Relaxed structures from a DFT study of these cases:
- an O vacancy near the interface of amorphous SiO2 on amorphous InGaZnO4 (model 2)
- an O vacancy with added F near the interface of amorphous SiO2 on amorphous InGaZnO4 (model 2)

They can include metastable forms and reference structures, such as a clean host or a free molecule. Learned potentials proposed many of the starting structures, and made any amorphous part.

A periodic cell (FGa20In20O149Si35Zn20, net moment 1 μB), relaxed in r2SCAN:
245
Lattice="11 0 0 0 11 0 0 0 26.7144" pbc="T T T"
O 3.466 9.069 0.12
In 0.04 9.204 0.139
Zn 9.26 1.349 0.383
In 8.743 6.342 0.453
Zn 10.834 3.765 0.726
O 6.676 6.863 0.738
O 6.774 9.541 0.839
O 7.467 1.78 0.875
Ga 2.688 10.602 1.135
O 9.855 10.645 1.058
Zn 6.172 0.516 1.198
Zn 2.598 7.574 1.206
O 9.736 7.941 1.429
O 3.909 6.291 1.679
O 4.424 0.046 1.764
Zn 2.498 2.623 1.797
O 1.512 9.285 1.821
O 9.864 2.577 2.018
O 1.19 4.155 2.084
O 1.798 0.921 2.219
O 9.138 5.292 2.179
In 8.357 9.363 2.367
Zn 10.724 0.722 2.548
In 7.92 3.163 2.612
In 5.681 6.606 2.63
Zn 10.649 6.756 2.704
O 3.796 3.446 2.857
O 1.502 6.925 2.937
In 2.824 5.263 3.208
O 7.471 7.558 3.427
Ga 4.68 10.248 3.441
O 6.607 1.923 3.591
O 6.727 4.951 3.597
Ga 1.741 8.653 3.648
O 9 10.895 3.585
O 3.63 8.754 3.701
O 6.489 10.12 3.75
In 0.038 3.567 3.764
Ga 8.437 5.833 3.921
Zn 4.811 2.391 4.072
O 0.254 1.62 4.331
Zn 2.013 0.831 4.368
O 4.444 6.215 4.436
O 3.959 0.579 4.513
O 9.124 4.004 4.451
Ga 7.399 0.599 4.619
O 9.977 6.697 4.557
O 0.992 10.022 4.647
O 1.563 4.62 5.075
Zn 6.942 8.561 5.136
Zn 10.155 0.075 5.201
Ga 5.738 5.062 5.33
Ga 3.759 7.682 5.487
O 1.838 7.755 5.548
O 4.562 3.6 5.651
O 8.719 1.293 5.777
O 5.097 8.954 5.973
O 6.684 6.659 6.098
O 8.364 9.509 6.06
Ga 2.755 3.596 6.163
In 0.278 6.286 6.178
O 6.26 0.869 6.314
O 2.405 1.76 6.307
O 7.056 4.167 6.417
In 9.09 3.22 6.476
Ga 1.138 9.428 6.485
In 4.374 10.997 6.536
O 0.036 10.908 6.978
O 4.019 6.63 7.054
O 9.573 5.26 7.19
Zn 6.18 2.644 7.298
Ga 7.75 5.735 7.33
O 2.749 9.822 7.266
Zn 7.936 0.388 7.408
Ga 0.928 1.434 7.437
O 10.901 8.265 7.448
O 10.942 2.978 7.48
Zn 5.62 7.691 7.509
Ga 9.077 8.787 7.553
O 2.8 4.073 7.929
O 8.058 2.274 8.188
O 1.101 6.064 8.226
O 8.201 7.369 8.343
Ga 3.002 5.912 8.378
O 4.449 0.583 8.598
Zn 0.087 4.447 8.751
O 8.42 10.069 8.787
Zn 3.367 2.449 8.859
O 5.414 3.021 9.025
O 1.7 1.362 9.112
O 7.194 5.213 9.082
O 5.447 8.709 9.056
Ga 0.687 7.782 9.239
In 3.568 9.68 9.186
O 2.603 7.723 9.569
O 4.179 5.711 9.829
Ga 8.729 6.146 9.806
Ga 8.616 2.692 9.862
Ga 5.664 4.604 9.932
O 0.533 9.541 10.031
Zn 9.871 10.539 10.021
O 9.965 1.475 10.19
O 9.495 4.367 10.194
O 10.34 7.045 10.243
In 7.065 8.923 10.292
In 5.272 1.299 10.455
Ga 0.705 1.955 10.51
O 1.04 3.788 10.803
O 3.68 2.596 10.851
O 7.363 2.136 11.136
Ga 3.706 7.059 11.127
O 3.526 10.573 11.071
O 7.894 7.098 11.172
O 6.123 10.585 11.331
O 8.759 9.719 11.524
Ga 2.74 3.89 11.634
In 1.595 10.095 11.73
O 5.891 4.703 11.771
Zn 10.58 4.658 11.914
O 5.308 7.827 11.869
O 0.918 1.073 12.095
O 2.962 5.663 12.218
In 9.673 7.921 12.236
O 2.721 8.246 12.293
In 7.675 0.384 12.423
Zn 6.905 3.356 12.7
In 6.698 6.385 12.753
In 4.423 9.609 12.755
O 10.778 6.275 12.87
Zn 1.468 7.021 13.146
O 0.305 9.052 13.282
O 2.597 3.388 13.412
O 6.16 1.789 13.49
O 8.08 4.72 13.525
O 10.352 3.452 13.608
O 8.164 7.564 13.82
O 2.447 10.482 13.795
O 9.007 0.741 13.852
In 0.957 2.078 13.871
In 3.479 5.055 14.219
O 5.587 10.421 14.227
O 5.291 6.189 14.401
Si 1.142 9.838 14.462
Si 9.178 4.082 14.561
Si 5.602 0.942 14.763
O 0.177 0.043 15.003
O 2.179 6.467 15.061
Si 9.539 10.977 15.136
O 4.155 1.487 15.279
Si 8.168 8.102 15.339
O 8.943 9.504 15.316
O 8.29 3.008 15.402
O 4.034 8.21 15.599
O 1.621 2.425 15.73
Si 5.305 7.208 15.692
O 1.435 8.887 15.73
O 9.843 4.992 15.756
O 6.611 8.11 15.813
O 6.609 1.106 16.041
Si 2.523 7.742 16.012
Si 3.144 2.385 16.135
O 3.851 3.959 16.116
O 9.209 0.78 16.493
Si 7.99 1.832 16.456
O 8.909 7.255 16.485
O 5.09 6.194 16.942
Si 9.352 5.826 17.056
Si 4.596 4.728 17.387
O 2.529 7.502 17.598
O 3.128 1.984 17.697
O 8.116 5.086 17.802
O 5.826 3.834 17.861
O 7.961 2.421 17.959
O 10.452 6.113 18.213
O 0.692 0.824 18.434
Si 7.343 3.82 18.428
O 3.521 4.87 18.564
Si 1.973 1.805 18.802
Si 2.506 7.956 19.141
O 1.342 3.216 19.285
O 9.791 9.831 19.302
O 2.935 9.492 19.393
Si 10.809 0.089 19.589
Si 10.796 6.58 19.726
O 1.04 7.603 19.702
O 2.828 1.103 20
O 7.356 3.845 20.042
Si 3.73 5.491 20.049
O 3.542 7.08 20
O 9.924 1.167 20.439
O 5.244 5.306 20.489
O 9.646 7.462 20.483
Si 2.509 10.603 20.504
O 0.128 5.219 20.569
Si 9.259 9.03 20.65
O 0.915 10.491 20.625
Si 1.243 4.037 20.674
O 2.669 4.748 21.007
O 7.673 9.102 21.035
Si 6.404 4.461 21.18
O 0.963 2.943 21.825
Si 9.43 0.61 21.887
O 9.812 9.985 21.907
O 7.807 0.588 22.021
O 3.144 10.401 21.953
O 5.695 3.31 22.055
O 7.251 5.507 22.053
O 5.637 9.995 22.323
Si 7.229 10.073 22.287
O 10.104 1.518 23.037
Si 4.337 10.668 22.984
O 4.673 1.219 23.248
Si 0.455 2.398 23.246
Si 5.097 2.736 23.425
Si 7.935 5.868 23.44
O 8.573 7.342 23.449
O 9.2 4.901 23.663
O 7.773 9.718 23.788
O 3.785 3.56 23.966
O 1.486 1.488 24.108
O 0.321 3.689 24.196
O 0.532 6.286 24.207
Si 8.777 8.629 24.442
O 3.939 10.031 24.396
Si 10.541 5.033 24.544
O 6.267 2.964 24.563
O 6.834 5.569 24.637
O 2.975 7.576 24.646
O 10.211 9.088 24.92
Si 1.762 6.654 25.222
Si 3.917 8.73 25.341
Si 3.382 3.947 25.498
Si 6.28 4.295 25.486
O 5.466 8.225 25.457
O 2.387 5.191 25.625
Si 1.414 1.529 25.744
O 8.051 8.035 25.813
O 10.106 5.084 26.126
O 2.644 2.64 26.239
O 4.818 4.372 26.174
O 1.723 0.052 26.295
O 0.009 2.096 26.32
O 1.161 7.356 26.54
Si 6.605 8.253 26.588
F 7.352 4.233 26.675

A periodic cell (FGa20In20O149Si35Zn20, net moment 1 μB), relaxed in r2SCAN:
245
Lattice="11 0 0 0 11 0 0 0 26.7144" pbc="T T T"
O 6.982 1.447 0.136
In 8.613 6.128 0.105
In 0.071 9.026 0.052
O 3.493 9.06 0.15
Zn 9.02 1.057 0.191
F 7.111 3.929 0.287
Zn 10.633 3.496 0.621
O 6.739 7.008 0.755
O 6.853 9.604 0.968
O 9.783 10.477 1.002
Ga 2.572 10.535 1.12
O 9.774 7.688 1.231
Zn 2.69 7.56 1.255
Zn 6.1 0.367 1.498
O 9.419 2.344 1.704
Zn 2.264 2.584 1.72
O 3.992 6.228 1.675
O 4.248 0.025 1.838
O 1.446 9.179 1.818
O 0.914 4.088 2.025
O 8.972 5.248 2.043
O 1.611 0.855 2.146
Zn 10.758 6.41 2.344
In 8.542 9.175 2.277
Zn 10.548 0.727 2.438
In 5.745 6.658 2.588
In 7.948 3.355 2.752
O 3.531 3.326 2.891
O 1.524 6.818 2.911
O 6.543 1.831 3.192
In 2.891 5.25 3.208
O 7.507 7.614 3.465
Ga 4.507 10.209 3.496
O 8.906 10.797 3.535
O 6.745 5.013 3.633
Ga 1.596 8.565 3.644
O 3.5 8.705 3.718
Ga 8.496 5.958 3.82
O 6.323 10.15 3.752
In 0.132 3.634 3.91
Zn 4.757 2.347 3.977
O 0.129 1.628 4.213
Zn 1.887 0.809 4.267
O 9.154 4.047 4.418
O 4.458 6.252 4.419
O 10.117 6.657 4.356
O 3.829 0.602 4.505
Ga 7.316 0.603 4.476
O 0.885 10.001 4.614
Zn 10.061 0.095 5.146
O 1.606 4.66 5.1
Zn 6.872 8.643 5.131
Ga 5.728 5.12 5.333
O 4.573 3.602 5.55
Ga 3.699 7.697 5.466
O 1.771 7.77 5.545
O 8.607 1.368 5.618
O 5.013 9.001 5.964
In 0.237 6.33 6.144
O 6.643 6.722 6.118
O 8.291 9.573 6.096
O 6.17 0.947 6.2
Ga 2.792 3.6 6.153
O 2.334 1.794 6.269
O 7.03 4.209 6.413
In 4.287 0.06 6.522
In 9.035 3.246 6.454
Ga 1.066 9.477 6.466
O 10.96 10.975 6.924
O 3.972 6.651 7.029
O 9.537 5.311 7.116
Zn 7.863 0.386 7.295
Zn 6.145 2.669 7.274
Ga 7.723 5.791 7.327
O 2.667 9.878 7.267
Ga 0.881 1.475 7.425
O 10.896 3.026 7.432
O 10.85 8.309 7.44
Zn 5.555 7.736 7.5
Ga 9.03 8.834 7.583
O 2.828 4.1 7.908
O 8.038 2.252 8.137
O 1.067 6.084 8.201
Ga 2.97 5.944 8.375
O 8.179 7.4 8.36
O 4.42 0.614 8.582
Zn 0.036 4.484 8.725
O 8.362 10.124 8.787
Zn 3.341 2.484 8.874
O 5.409 3.046 9.011
O 1.664 1.415 9.093
O 7.187 5.229 9.07
O 5.405 8.738 9.056
Ga 0.657 7.808 9.231
In 3.522 9.71 9.178
O 2.572 7.738 9.552
Ga 8.593 2.69 9.823
O 4.171 5.75 9.815
Ga 8.705 6.165 9.818
Ga 5.65 4.632 9.925
O 0.503 9.569 10.029
Zn 9.829 10.562 10.019
O 9.956 1.497 10.166
O 9.482 4.374 10.162
O 10.317 7.065 10.235
In 7.022 8.94 10.306
In 5.267 1.325 10.44
Ga 0.688 1.982 10.522
O 3.68 2.633 10.848
O 1.032 3.811 10.816
O 7.351 2.146 11.111
Ga 3.7 7.084 11.129
O 3.493 10.6 11.063
O 7.876 7.115 11.184
O 6.094 10.614 11.335
O 8.731 9.736 11.526
Ga 2.732 3.915 11.65
In 1.566 10.113 11.74
O 5.901 4.732 11.759
Zn 10.566 4.664 11.921
O 5.302 7.861 11.874
O 0.905 1.1 12.105
O 2.978 5.684 12.231
In 9.658 7.943 12.246
O 2.707 8.27 12.279
In 7.648 0.398 12.444
Zn 6.922 3.383 12.679
In 6.689 6.409 12.776
In 4.403 9.649 12.762
O 10.775 6.295 12.85
Zn 1.467 7.034 13.149
O 0.297 9.069 13.298
O 2.595 3.411 13.422
O 6.198 1.827 13.5
O 8.082 4.733 13.538
O 10.345 3.463 13.621
O 8.166 7.584 13.836
O 2.438 10.496 13.804
O 8.996 0.742 13.865
In 0.959 2.097 13.898
O 5.597 10.469 14.219
In 3.478 5.069 14.252
O 5.288 6.21 14.42
Si 1.135 9.853 14.484
Si 9.178 4.1 14.584
Si 5.623 0.987 14.773
O 0.173 0.067 15.018
O 2.169 6.489 15.053
O 4.169 1.546 15.246
Si 9.53 10.997 15.16
O 8.956 9.513 15.345
Si 8.167 8.118 15.361
O 8.302 3.04 15.452
O 4.024 8.224 15.616
O 1.648 2.476 15.744
Si 5.303 7.233 15.713
O 9.855 5.027 15.755
O 6.602 8.149 15.809
O 1.433 8.902 15.75
Si 2.515 7.746 16.03
O 6.607 1.154 16.07
Si 3.174 2.42 16.148
O 3.881 3.995 16.169
O 9.199 0.801 16.516
Si 7.991 1.87 16.514
O 8.876 7.253 16.511
O 5.109 6.226 16.97
Si 9.393 5.845 17.078
Si 4.655 4.752 17.439
O 2.529 7.456 17.606
O 3.182 1.963 17.687
O 5.913 3.886 17.882
O 8.22 5.087 17.897
O 7.981 2.44 18.029
O 10.546 6.161 18.171
O 0.747 0.81 18.399
Si 7.4 3.853 18.529
O 3.649 4.847 18.673
Si 2.025 1.785 18.794
Si 2.555 7.917 19.154
O 9.841 9.795 19.242
O 1.418 3.204 19.274
O 2.957 9.467 19.351
Si 10.843 0.067 19.539
Si 10.848 6.558 19.718
O 1.111 7.556 19.759
O 2.881 1.073 19.98
O 3.625 7.076 20.006
O 7.375 3.927 20.143
Si 3.807 5.489 20.16
O 9.926 1.157 20.336
O 9.682 7.442 20.442
O 0.144 5.169 20.521
Si 2.541 10.574 20.472
Si 9.284 9.008 20.596
O 0.945 10.492 20.593
Si 1.279 4.012 20.67
O 5.279 5.332 20.742
O 2.678 4.757 21.049
O 7.695 9.063 20.973
Si 6.475 4.475 21.379
Si 9.384 0.617 21.774
O 0.998 2.884 21.796
O 9.816 10.007 21.823
O 7.758 0.564 21.869
O 3.188 10.343 21.904
O 5.772 3.245 22.161
Si 7.246 10.036 22.225
O 7.307 5.41 22.372
O 5.662 9.863 22.352
O 10.02 1.55 22.926
Si 4.354 10.562 22.975
Si 0.453 2.276 23.18
O 4.736 1.101 23.253
O 9.655 5.043 23.413
O 8.744 7.431 23.393
Si 5.204 2.605 23.505
Si 8.268 5.882 23.584
O 7.879 9.8 23.712
O 1.355 1.204 24.017
O 3.894 3.361 24.14
O 0.472 3.484 24.239
O 0.992 6.013 24.268
O 3.834 9.917 24.349
Si 8.869 8.706 24.387
Si 10.815 4.918 24.508
O 6.395 2.721 24.63
O 3.281 7.345 24.822
O 10.333 9.137 24.835
O 7.66 5.647 25.038
Si 2.099 6.386 25.39
Si 4.002 8.697 25.386
O 5.599 8.45 25.485
Si 1.181 1.254 25.646
Si 3.418 3.509 25.678
O 8.153 8.286 25.819
O 2.774 4.962 25.916
O 10.286 4.947 26.061
O 10.752 1.804 26.178
O 2.337 2.371 26.23
Si 6.28 2.766 26.231
O 1.54 10.809 26.267
O 4.738 3.129 26.602
O 1.337 7.158 26.586
Si 6.73 8.391 26.604

A periodic cell (FGa20In20O149Si35Zn20, charge +1), relaxed in r2SCAN:
245
Lattice="11 0 0 0 11 0 0 0 26.7144" pbc="T T T"
O 3.467 9.02 0.142
In 10.967 9.085 0.074
Zn 9.05 1.306 0.194
In 8.551 6.16 0.359
Zn 10.742 3.609 0.712
Zn 5.979 0.592 0.806
F 7.036 4.154 0.799
O 6.704 9.697 0.805
O 6.62 7.01 0.859
O 9.677 10.61 0.92
Ga 2.586 10.531 1.087
Zn 2.591 7.532 1.221
O 9.656 7.858 1.354
O 4.33 0.135 1.654
Zn 2.407 2.568 1.725
O 3.905 6.246 1.701
O 9.501 2.483 1.802
O 1.42 9.214 1.8
O 1.675 0.861 2.144
O 1.05 4.086 2.085
O 9.076 5.372 2.221
In 8.344 9.363 2.272
Zn 10.58 0.763 2.412
Zn 10.648 6.726 2.574
In 5.637 6.673 2.68
In 7.929 3.46 2.76
O 3.607 3.375 2.912
O 1.478 6.89 2.967
In 2.8 5.249 3.199
O 6.603 1.979 3.321
Ga 4.638 10.33 3.334
O 7.439 7.681 3.469
O 8.973 10.884 3.524
Ga 1.705 8.652 3.631
O 3.61 8.81 3.636
O 6.741 5.089 3.707
O 6.428 10.202 3.719
In 0.078 3.633 3.869
Zn 4.824 2.424 4.018
Ga 8.43 6.05 3.958
O 0.182 1.646 4.204
Zn 1.952 0.846 4.257
O 3.91 0.635 4.433
O 4.41 6.268 4.444
Ga 7.369 0.696 4.468
O 9.164 4.106 4.482
O 10.019 6.803 4.523
O 0.965 10.048 4.615
Zn 10.113 0.135 5.143
O 1.555 4.67 5.094
Zn 6.891 8.714 5.138
Ga 5.703 5.155 5.396
Ga 3.736 7.741 5.481
O 1.829 7.807 5.541
O 4.558 3.649 5.593
O 8.661 1.39 5.653
O 5.053 9.02 5.969
O 6.681 6.738 6.114
O 8.327 9.6 6.098
O 6.206 0.97 6.2
O 2.366 1.803 6.241
Ga 2.767 3.627 6.151
In 0.251 6.367 6.187
O 7.032 4.228 6.441
In 4.323 0.082 6.477
In 9.057 3.271 6.492
Ga 1.107 9.5 6.459
O 10.996 10.986 6.917
O 4.026 6.659 7.03
O 9.557 5.323 7.153
O 2.715 9.901 7.243
Zn 7.901 0.398 7.3
Zn 6.175 2.672 7.296
Ga 7.743 5.803 7.344
Ga 0.912 1.488 7.413
O 10.938 3.045 7.432
O 10.885 8.327 7.43
Zn 5.605 7.755 7.505
Ga 9.058 8.848 7.581
O 2.817 4.121 7.907
O 8.056 2.268 8.157
O 1.09 6.1 8.197
Ga 2.998 5.97 8.368
O 8.2 7.418 8.359
O 4.454 0.632 8.556
Zn 0.098 4.475 8.767
O 8.387 10.132 8.787
Zn 3.367 2.504 8.862
O 5.42 3.064 9.018
O 1.697 1.423 9.076
O 7.201 5.252 9.082
O 5.431 8.75 9.057
Ga 0.678 7.83 9.234
In 3.557 9.733 9.16
O 2.595 7.758 9.526
Ga 8.607 2.693 9.848
O 4.188 5.761 9.81
Ga 8.731 6.173 9.824
Ga 5.668 4.647 9.933
O 0.514 9.589 10.012
Zn 9.831 10.571 10.043
O 9.981 1.505 10.152
O 9.493 4.379 10.173
O 10.337 7.08 10.228
In 7.041 8.942 10.315
In 5.276 1.335 10.436
Ga 0.714 1.978 10.506
O 3.682 2.632 10.84
O 1.04 3.818 10.784
O 3.5 10.604 11.047
O 7.357 2.142 11.124
Ga 3.718 7.085 11.126
O 7.891 7.114 11.189
O 6.092 10.619 11.32
O 8.727 9.738 11.533
Ga 2.735 3.916 11.64
In 1.575 10.115 11.727
O 5.908 4.734 11.762
Zn 10.563 4.648 11.934
O 5.316 7.865 11.87
O 0.919 1.103 12.092
O 2.99 5.681 12.22
In 9.66 7.942 12.26
O 2.712 8.267 12.257
In 7.615 0.385 12.474
Zn 6.917 3.38 12.692
O 10.78 6.289 12.839
In 6.696 6.406 12.783
In 4.399 9.646 12.753
Zn 1.478 7.017 13.127
O 0.299 9.07 13.268
O 2.58 3.406 13.407
O 6.163 1.835 13.506
O 8.079 4.726 13.542
O 10.339 3.455 13.621
O 8.17 7.573 13.844
O 2.439 10.485 13.789
O 8.983 0.718 13.87
In 0.953 2.086 13.894
O 5.602 10.47 14.197
In 3.478 5.047 14.25
O 5.28 6.198 14.415
Si 1.131 9.844 14.465
Si 9.169 4.085 14.59
Si 5.604 0.983 14.779
O 0.169 0.056 15.002
O 2.162 6.473 15.021
Si 9.527 10.975 15.165
O 4.152 1.52 15.279
O 8.292 3.016 15.445
Si 8.159 8.101 15.374
O 8.967 9.486 15.358
O 4.01 8.207 15.616
O 1.632 2.458 15.739
Si 5.292 7.218 15.712
O 1.419 8.883 15.723
O 9.834 5.005 15.772
O 6.588 8.14 15.799
Si 2.496 7.724 16.008
O 6.602 1.13 16.064
Si 3.149 2.402 16.17
O 3.854 3.979 16.171
O 9.197 0.784 16.516
Si 7.984 1.847 16.51
O 8.844 7.225 16.53
O 5.095 6.207 16.965
Si 9.362 5.816 17.097
Si 4.629 4.738 17.44
O 2.479 7.412 17.579
O 3.135 1.966 17.716
O 5.88 3.858 17.877
O 8.191 5.056 17.921
O 7.96 2.413 18.026
O 10.513 6.126 18.192
O 0.687 0.85 18.455
Si 7.363 3.817 18.529
O 3.621 4.841 18.673
Si 1.996 1.787 18.842
Si 2.511 7.904 19.116
O 9.815 9.805 19.248
O 1.408 3.206 19.34
O 2.876 9.466 19.276
Si 10.799 0.08 19.584
Si 10.818 6.537 19.733
O 1.085 7.528 19.756
O 2.853 1.042 20.011
O 3.611 7.098 19.969
O 7.305 3.861 20.148
Si 3.775 5.513 20.147
O 9.872 1.116 20.447
O 9.653 7.427 20.456
Si 2.502 10.528 20.452
O 0.099 5.165 20.569
Si 9.267 8.997 20.582
O 0.909 10.48 20.614
Si 1.259 4.033 20.72
O 5.252 5.347 20.728
O 7.669 9.061 20.929
O 2.646 4.811 21.063
Si 6.295 4.294 21.336
Si 9.414 0.532 21.9
O 0.981 2.929 21.87
O 5.457 3.052 21.931
O 9.816 9.915 21.86
O 3.163 10.182 21.857
O 7.801 0.458 22.122
Si 7.234 9.918 22.259
O 5.646 9.861 22.381
O 7.041 5.021 22.564
Si 4.285 10.498 22.95
O 10.102 1.46 23.031
O 4.504 1.052 23.24
Si 0.489 2.287 23.255
Si 5.018 2.551 23.398
O 9.411 4.582 23.59
O 7.829 9.352 23.662
Si 7.98 5.293 23.815
O 8.436 6.841 23.869
O 3.76 3.399 24.035
O 1.445 1.264 24.088
O 0.494 3.494 24.337
O 0.702 6.041 24.285
O 3.813 9.863 24.347
O 6.258 2.702 24.422
Si 8.748 8.321 24.477
Si 10.658 4.835 24.584
O 3.061 7.367 24.756
O 10.223 8.755 24.864
O 7.353 4.778 25.284
Si 1.882 6.418 25.348
Si 3.9 8.627 25.357
O 5.482 8.242 25.466
Si 3.458 3.657 25.604
Si 1.304 1.345 25.715
O 2.596 5.005 25.83
Si 6.491 3.365 25.939
O 8.033 8.084 25.948
O 10.1 4.969 26.136
O 10.912 1.929 26.317
O 2.543 2.4 26.28
O 1.547 10.843 26.267
O 4.9 3.632 26.375
O 7.112 1.9 26.642
O 1.195 7.184 26.596
Si 6.571 8.339 26.629

A periodic cell (FGa20In20O149Si35Zn20, charge +1), relaxed in r2SCAN:
245
Lattice="11 0 0 0 11 0 0 0 26.7144" pbc="T T T"
O 6.95 1.435 0.106
In 8.637 6.099 0.111
In 0.037 9.024 0.053
Zn 9.019 1.079 0.199
O 3.506 9.062 0.156
F 7.125 3.902 0.326
Zn 10.652 3.49 0.638
O 6.736 6.916 0.749
O 6.797 9.497 0.929
O 9.743 10.482 0.999
Zn 5.909 0.189 1.084
Ga 2.531 10.525 1.123
Zn 2.682 7.558 1.246
O 9.745 7.706 1.251
O 9.414 2.355 1.716
Zn 2.277 2.572 1.725
O 3.992 6.236 1.681
O 4.212 0.049 1.825
O 1.425 9.17 1.822
O 0.929 4.084 2.042
O 8.998 5.259 2.069
O 1.595 0.852 2.155
In 8.496 9.213 2.276
Zn 10.757 6.464 2.362
Zn 10.534 0.729 2.456
In 5.748 6.66 2.594
In 7.971 3.384 2.786
O 3.504 3.327 2.932
O 1.53 6.827 2.924
In 2.891 5.26 3.212
O 6.571 1.968 3.343
O 7.502 7.641 3.456
Ga 4.546 10.252 3.492
O 8.922 10.819 3.538
O 6.771 5.055 3.656
Ga 1.618 8.58 3.651
O 3.522 8.746 3.712
Ga 8.505 5.993 3.83
O 6.354 10.178 3.756
In 0.146 3.63 3.913
Zn 4.775 2.391 4.01
O 0.135 1.636 4.229
Zn 1.898 0.823 4.283
O 9.192 4.071 4.438
O 4.467 6.274 4.41
O 10.118 6.697 4.369
O 3.847 0.626 4.508
Ga 7.327 0.652 4.474
O 0.902 10.013 4.619
O 1.589 4.679 5.106
Zn 6.888 8.68 5.135
Zn 10.058 0.087 5.164
Ga 5.732 5.149 5.349
Ga 3.716 7.721 5.462
O 1.787 7.778 5.542
O 8.626 1.379 5.64
O 4.558 3.655 5.568
O 5.031 9.018 5.962
O 6.655 6.743 6.114
O 8.331 9.579 6.086
O 6.186 0.958 6.226
Ga 2.782 3.63 6.168
In 0.234 6.356 6.159
O 2.335 1.822 6.26
O 7.037 4.224 6.411
In 4.309 0.071 6.527
In 9.048 3.265 6.47
Ga 1.083 9.494 6.47
O 10.979 10.988 6.928
O 3.989 6.659 7.015
O 9.541 5.336 7.083
Zn 7.881 0.404 7.308
Zn 6.168 2.684 7.284
Ga 7.737 5.809 7.322
O 2.69 9.885 7.259
Ga 0.887 1.495 7.423
O 10.915 3.055 7.437
O 10.864 8.323 7.432
Zn 5.568 7.748 7.499
Ga 9.042 8.847 7.588
O 2.813 4.125 7.924
O 8.051 2.275 8.146
O 1.072 6.098 8.193
Ga 2.981 5.979 8.373
O 8.192 7.41 8.354
O 4.426 0.629 8.583
Zn 0.12 4.467 8.781
O 8.37 10.136 8.783
Zn 3.351 2.502 8.875
O 5.409 3.067 9.006
O 5.416 8.756 9.046
O 1.678 1.429 9.084
O 7.204 5.237 9.058
Ga 0.663 7.824 9.232
In 3.534 9.726 9.181
O 2.579 7.749 9.534
Ga 8.606 2.699 9.835
O 4.194 5.778 9.801
Ga 8.72 6.17 9.816
Ga 5.666 4.652 9.919
O 0.504 9.584 10.022
Zn 9.821 10.57 10.039
O 9.973 1.505 10.152
O 9.496 4.382 10.162
O 10.325 7.077 10.227
In 7.016 8.94 10.322
In 5.281 1.348 10.44
Ga 0.703 1.978 10.52
O 3.685 2.639 10.847
O 1.041 3.821 10.783
O 7.356 2.148 11.11
Ga 3.716 7.087 11.132
O 3.49 10.602 11.062
O 7.882 7.115 11.178
O 6.088 10.628 11.318
O 8.72 9.737 11.528
Ga 2.736 3.921 11.648
O 5.917 4.741 11.747
In 1.566 10.115 11.739
Zn 10.566 4.66 11.928
O 5.317 7.879 11.864
O 0.916 1.107 12.104
O 2.996 5.685 12.224
In 9.66 7.946 12.251
O 2.713 8.268 12.266
In 7.617 0.389 12.47
Zn 6.934 3.392 12.678
O 10.788 6.3 12.835
In 6.697 6.412 12.779
In 4.394 9.653 12.769
Zn 1.477 7.036 13.155
O 0.304 9.07 13.286
O 2.576 3.421 13.414
O 6.182 1.849 13.493
O 8.092 4.741 13.526
O 10.348 3.469 13.613
O 9 0.744 13.849
O 8.173 7.585 13.831
O 2.446 10.487 13.797
In 0.953 2.098 13.904
O 5.626 10.486 14.188
In 3.473 5.063 14.261
O 5.283 6.212 14.405
Si 1.137 9.852 14.479
Si 9.181 4.107 14.581
Si 5.622 1 14.769
O 0.175 0.071 15
O 2.171 6.494 15.052
Si 9.53 0 15.15
O 4.162 1.534 15.245
O 8.959 9.515 15.332
O 8.303 3.043 15.438
Si 8.17 8.119 15.359
O 4.025 8.229 15.6
O 1.65 2.477 15.743
Si 5.302 7.233 15.703
O 1.43 8.902 15.743
O 9.856 5.032 15.751
O 6.602 8.149 15.792
Si 2.518 7.752 16.031
O 6.609 1.162 16.059
Si 3.173 2.413 16.155
O 3.884 3.987 16.164
O 9.202 0.807 16.502
Si 7.994 1.876 16.508
O 8.877 7.257 16.509
O 5.103 6.223 16.954
Si 9.395 5.848 17.079
Si 4.655 4.751 17.436
O 2.539 7.474 17.607
O 3.179 1.955 17.691
O 5.914 3.889 17.88
O 8.22 5.089 17.894
O 7.984 2.444 18.02
O 10.548 6.16 18.17
O 0.744 0.806 18.409
Si 7.401 3.855 18.528
O 3.644 4.85 18.665
Si 2.022 1.78 18.802
Si 2.555 7.922 19.161
O 9.841 9.792 19.248
O 1.415 3.2 19.276
O 2.958 9.47 19.376
Si 10.84 0.064 19.549
Si 10.849 6.556 19.718
O 1.11 7.557 19.756
O 2.878 1.074 19.992
O 3.624 7.074 20.008
O 7.375 3.92 20.142
Si 3.805 5.487 20.155
O 9.918 1.149 20.35
O 9.679 7.434 20.442
O 0.146 5.168 20.524
Si 2.536 10.578 20.49
Si 9.281 9 20.596
O 0.939 10.495 20.609
Si 1.279 4.01 20.671
O 5.279 5.328 20.732
O 2.68 4.751 21.048
O 7.689 9.056 20.97
Si 6.465 4.462 21.372
Si 9.385 0.603 21.789
O 0.999 2.884 21.802
O 9.809 9.99 21.835
O 7.76 0.551 21.902
O 3.171 10.361 21.933
O 5.751 3.234 22.151
Si 7.238 10.021 22.223
O 5.651 9.87 22.341
O 7.288 5.383 22.387
O 10.03 1.533 22.94
Si 4.355 10.567 22.983
Si 0.461 2.264 23.18
O 4.744 1.099 23.295
O 9.633 4.975 23.424
O 8.764 7.379 23.398
Si 5.194 2.614 23.506
Si 8.261 5.839 23.591
O 7.85 9.744 23.715
O 1.363 1.194 24.028
O 3.881 3.365 24.145
O 0.491 3.466 24.254
O 0.95 6.01 24.277
Si 8.861 8.665 24.376
O 3.861 9.916 24.37
Si 10.802 4.886 24.51
O 6.387 2.762 24.631
O 3.221 7.35 24.817
O 10.311 9.127 24.843
O 7.662 5.612 25.054
Si 2.056 6.381 25.395
Si 3.983 8.674 25.38
O 5.568 8.343 25.467
Si 1.178 1.251 25.651
Si 3.403 3.515 25.68
O 8.146 8.22 25.809
O 2.744 4.962 25.924
O 10.289 4.921 26.074
O 10.754 1.805 26.198
O 2.34 2.361 26.249
Si 6.269 2.79 26.228
O 1.518 10.799 26.272
O 4.729 3.15 26.61
O 1.308 7.153 26.603
Si 6.712 8.272 26.566
